Relaxed crystal structures

LuBr3 (P63/mmc), relaxed in r2SCAN+rVV10:
{"group": "P6_3/mmc", "cell": {"a": 9.627, "c": 3.64}, "sites": [["Lu", "2c", "1/3", "2/3", 0.25], ["Br", "6h", 0.7909, 0.5818, 0.25]]}

BiCl3 (P63/mmc), relaxed in r2SCAN+rVV10:
{"group": "P6_3/mmc", "cell": {"a": 8.95, "c": 3.717}, "sites": [["Bi", "2c", "1/3", "2/3", 0.25], ["Cl", "6h", 0.797, 0.594, 0.25]]}

HgXe3 (P63/mmc), relaxed in r2SCAN+rVV10:
{"group": "P6_3/mmc", "cell": {"a": 8.388, "c": 6.818}, "sites": [["Hg", "2c", "1/3", "2/3", 0.25], ["Xe", "6h", 0.831, 0.662, 0.25]]}

NH3 (P63/mmc), relaxed in r2SCAN+rVV10:
{"group": "P6_3/mmc", "cell": {"a": 4.645, "c": 4.198}, "sites": [["N", "2c", "1/3", "2/3", 0.25], ["H", "6h", 0.4579, 0.9158, 0.25]]}

Ar3Hg (P63/mmc), relaxed in r2SCAN+rVV10:
{"group": "P6_3/mmc", "cell": {"a": 11.282, "c": 3.538}, "sites": [["Hg", "2c", "1/3", "2/3", 0.25], ["Ar", "6h", 0.8382, 0.6764, 0.25]]}

HgKr3 (P63/mmc), relaxed in r2SCAN+rVV10:
{"group": "P6_3/mmc", "cell": {"a": 7.82, "c": 6.388}, "sites": [["Hg", "2c", "1/3", "2/3", 0.25], ["Kr", "6h", 0.833, 0.666, 0.25]]}

SbCl3 (P63/mmc), relaxed in r2SCAN+rVV10:
{"group": "P6_3/mmc", "cell": {"a": 8.951, "c": 3.628}, "sites": [["Sb", "2c", "1/3", "2/3", 0.25], ["Cl", "6h", 0.7947, 0.5894, 0.25]]}

YBr3 (P63/mmc), relaxed in r2SCAN+rVV10:
{"group": "P6_3/mmc", "cell": {"a": 9.639, "c": 3.739}, "sites": [["Y", "2c", "1/3", "2/3", 0.25], ["Br", "6h", 0.7926, 0.5852, 0.25]]}

AlCl3 (P63/mmc), relaxed in r2SCAN+rVV10:
{"group": "P6_3/mmc", "cell": {"a": 8.916, "c": 3.124}, "sites": [["Al", "2c", "1/3", "2/3", 0.25], ["Cl", "6h", 0.7811, 0.5622, 0.25]]}

CdXe3 (P63/mmc), relaxed in r2SCAN+rVV10:
{"group": "P6_3/mmc", "cell": {"a": 8.506, "c": 6.94}, "sites": [["Cd", "2c", "1/3", "2/3", 0.25], ["Xe", "6h", 0.8321, 0.6642, 0.25]]}
